Relaxed structures: Cu(001) on GeO2(110) (rutile structure)

The metal film is strained to fit the substrate, and the learned potential PET-MAD placed it. DFT then relaxed the substrate's upper half and the film's two nearest planes, with the rest of the film rigid.

The interface (44 Cu, 24 Ge and 48 O atoms), relaxed in r2SCAN+rVV10:
116
Lattice="0 -5.7372 0 12.4383 -2.8686 0 0 0 26.855" pbc="T T F"
O 3.11 -5.738 5.5
O 9.329 -5.738 5.5
O 3.11 -2.869 5.5
O 9.329 -2.869 5.5
O 7.372 -7.172 6.584
Ge 9.329 -7.172 6.577
O 11.286 -7.172 6.583
O 1.153 -4.303 6.584
Ge 3.11 -4.304 6.577
O 5.067 -4.303 6.583
O 7.372 -4.303 6.584
Ge 9.329 -4.304 6.577
O 11.286 -4.303 6.583
O 1.153 -1.435 6.584
Ge 3.11 -1.435 6.577
O 5.067 -1.435 6.583
Ge 6.219 -5.738 6.833
Ge 0 -2.869 6.833
Ge 6.219 -2.869 6.833
Ge 0 -0.001 6.833
O 3.11 -5.737 7.942
O 9.329 -5.737 7.942
O 3.11 -2.869 7.942
O 9.329 -2.869 7.942
O 6.219 -5.737 8.643
O 0 -2.869 8.643
O 6.219 -2.869 8.643
O 0 0 8.643
O 8.12 -7.172 9.844
O 10.537 -7.172 9.844
Ge 3.11 -5.737 9.844
Ge 9.329 -5.737 9.844
Ge 0 -4.303 9.844
O 1.901 -4.303 9.844
O 4.318 -4.303 9.844
Ge 6.219 -4.303 9.844
O 8.12 -4.303 9.844
O 10.537 -4.303 9.844
Ge 3.11 -2.869 9.844
Ge 9.329 -2.869 9.844
Ge 0 -1.434 9.844
O 1.901 -1.434 9.844
O 4.318 -1.434 9.844
Ge 6.219 -1.434 9.844
O 6.214 -5.738 11.021
O 0.004 -2.868 11.021
O 6.209 -2.866 11.033
O 0.006 -0.003 11.03
O 3.102 -5.745 11.799
O 9.328 -5.737 11.773
O 3.123 -2.867 11.794
O 9.329 -2.869 11.793
Ge 6.216 -2.87 12.8
Ge 12.435 -2.872 12.797
Ge 9.319 -7.173 12.993
Ge 3.106 -4.307 13.012
Ge 9.336 -4.301 12.994
Ge 3.108 -1.438 13.018
O 7.41 -7.216 13.117
O 11.237 -7.229 13.124
O 1.177 -4.347 13.137
O 5.038 -4.267 13.149
O 11.244 -4.261 13.12
O 7.418 -4.245 13.123
O 5.038 -1.491 13.214
O 1.177 -1.383 13.194
Ge 12.412 -5.752 13.66
Ge 6.252 -5.726 13.669
O 3.132 -5.741 14.236
O 9.325 -5.737 14.166
O 3.064 -2.874 14.221
O 9.333 -2.866 14.287
Cu 7.008 -6.679 15.936
Cu 11.722 -4.737 15.932
Cu 0.27 -4.094 15.944
Cu 8.163 -3.248 15.889
Cu 10.555 -2.445 15.874
Cu 4.861 -2.158 15.935
Cu 1.438 -0.645 15.909
Cu 9.369 -5.713 16.044
Cu 3.773 -5.491 16.027
Cu 6.01 -4.454 15.952
Cu 2.529 -3.069 16.038
Cu 12.191 -2.967 17.641
Cu 8.782 -7.407 17.695
Cu 11.039 -6.392 17.707
Cu 5.398 -6.12 17.731
Cu 7.692 -5.029 17.708
Cu 2.002 -4.786 17.704
Cu 9.949 -4.014 17.693
Cu 4.285 -3.769 17.705
Cu 6.541 -2.717 17.652
Cu 0.893 -2.427 17.725
Cu 3.144 -1.406 17.721
Cu 10.496 -8.056 19.469
Cu 7.103 -6.752 19.469
Cu 9.365 -5.709 19.469
Cu 3.711 -5.448 19.469
Cu 11.627 -4.666 19.469
Cu 5.973 -4.405 19.469
Cu 0.319 -4.145 19.469
Cu 8.234 -3.362 19.469
Cu 2.58 -3.101 19.469
Cu 4.842 -2.058 19.469
Cu 1.45 -0.754 19.469
Cu 8.8 -7.404 21.249
Cu 11.061 -6.361 21.249
Cu 5.407 -6.1 21.249
Cu 7.669 -5.057 21.249
Cu 2.015 -4.797 21.249
Cu 9.93 -4.014 21.249
Cu 4.277 -3.753 21.249
Cu 12.192 -2.971 21.249
Cu 6.538 -2.71 21.249
Cu 0.884 -2.45 21.249
Cu 3.146 -1.406 21.249

The substrate's slab alone (24 Ge and 48 O atoms), relaxed in r2SCAN+rVV10:
72
Lattice="0 -5.7372 0 12.4383 -2.8686 0 0 0 26.855" pbc="T T F"
O 3.11 -5.738 5.5
O 9.329 -5.738 5.5
O 3.11 -2.869 5.5
O 9.329 -2.869 5.5
O 7.372 -7.172 6.584
Ge 9.329 -7.172 6.577
O 11.286 -7.172 6.583
O 1.153 -4.303 6.584
Ge 3.11 -4.304 6.577
O 5.067 -4.303 6.583
O 7.372 -4.303 6.584
Ge 9.329 -4.304 6.577
O 11.286 -4.303 6.583
O 1.153 -1.435 6.584
Ge 3.11 -1.435 6.577
O 5.067 -1.435 6.583
Ge 6.219 -5.738 6.833
Ge 0 -2.869 6.833
Ge 6.219 -2.869 6.833
Ge 0 -0.001 6.833
O 3.11 -5.737 7.942
O 9.329 -5.737 7.942
O 3.11 -2.869 7.942
O 9.329 -2.869 7.942
O 6.219 -5.737 8.643
O 0 -2.869 8.643
O 6.219 -2.869 8.643
O 0 0 8.643
O 8.12 -7.172 9.844
O 10.537 -7.172 9.844
Ge 3.11 -5.737 9.844
Ge 9.329 -5.737 9.844
Ge 0 -4.303 9.844
O 1.901 -4.303 9.844
O 4.318 -4.303 9.844
Ge 6.219 -4.303 9.844
O 8.12 -4.303 9.844
O 10.537 -4.303 9.844
Ge 3.11 -2.869 9.844
Ge 9.329 -2.869 9.844
Ge 0 -1.434 9.844
O 1.901 -1.434 9.844
O 4.318 -1.434 9.844
Ge 6.219 -1.434 9.844
O 6.219 -5.737 11.044
O 0 -2.869 11.044
O 6.219 -2.869 11.044
O 0 0 11.044
O 3.11 -5.737 11.745
O 9.329 -5.737 11.745
O 3.11 -2.869 11.745
O 9.329 -2.869 11.745
Ge 6.219 -5.738 12.852
Ge 0 -2.869 12.852
Ge 6.219 -2.869 12.852
Ge 0 0 12.852
O 7.372 -7.172 13.103
Ge 9.329 -7.172 13.11
O 11.286 -7.172 13.103
O 1.153 -4.303 13.103
Ge 3.11 -4.304 13.11
O 5.067 -4.303 13.103
O 7.372 -4.303 13.103
Ge 9.329 -4.304 13.11
O 11.286 -4.303 13.103
O 1.153 -1.435 13.103
Ge 3.11 -1.435 13.11
O 5.067 -1.435 13.103
O 3.11 -5.738 14.186
O 9.329 -5.738 14.186
O 3.11 -2.869 14.186
O 9.329 -2.869 14.186

The strained film alone (44 Cu atoms), relaxed in r2SCAN+rVV10:
44
Lattice="0 -5.7372 0 12.4383 -2.8686 0 0 0 26.855" pbc="T T F"
Cu 9.787 -6.452 16.381
Cu 4.133 -6.191 16.381
Cu 12.048 -5.409 16.381
Cu 6.394 -5.148 16.381
Cu 0.741 -4.887 16.381
Cu 8.656 -4.105 16.381
Cu 3.002 -3.844 16.381
Cu 10.917 -3.062 16.381
Cu 5.264 -2.801 16.381
Cu 7.525 -1.758 16.381
Cu 1.871 -1.497 16.381
Cu 11.483 -7.104 18.091
Cu 5.83 -6.843 18.091
Cu 8.091 -5.8 18.091
Cu 2.437 -5.539 18.091
Cu 10.353 -4.757 18.091
Cu 4.699 -4.496 18.091
Cu 6.96 -3.453 18.091
Cu 1.307 -3.192 18.091
Cu 9.222 -2.41 18.091
Cu 3.568 -2.149 18.091
Cu 0.176 -0.845 18.091
Cu 9.787 -6.451 19.886
Cu 4.133 -6.19 19.886
Cu 12.048 -5.408 19.886
Cu 6.395 -5.147 19.886
Cu 0.741 -4.886 19.886
Cu 8.656 -4.104 19.886
Cu 3.002 -3.843 19.886
Cu 10.918 -3.061 19.886
Cu 5.264 -2.8 19.886
Cu 7.525 -1.757 19.886
Cu 1.871 -1.496 19.886
Cu 11.483 -7.103 21.666
Cu 5.829 -6.842 21.666
Cu 8.091 -5.799 21.666
Cu 2.437 -5.538 21.666
Cu 10.352 -4.756 21.666
Cu 4.698 -4.495 21.666
Cu 6.96 -3.452 21.666
Cu 1.306 -3.191 21.666
Cu 9.221 -2.409 21.666
Cu 3.568 -2.148 21.666
Cu 0.175 -0.844 21.666
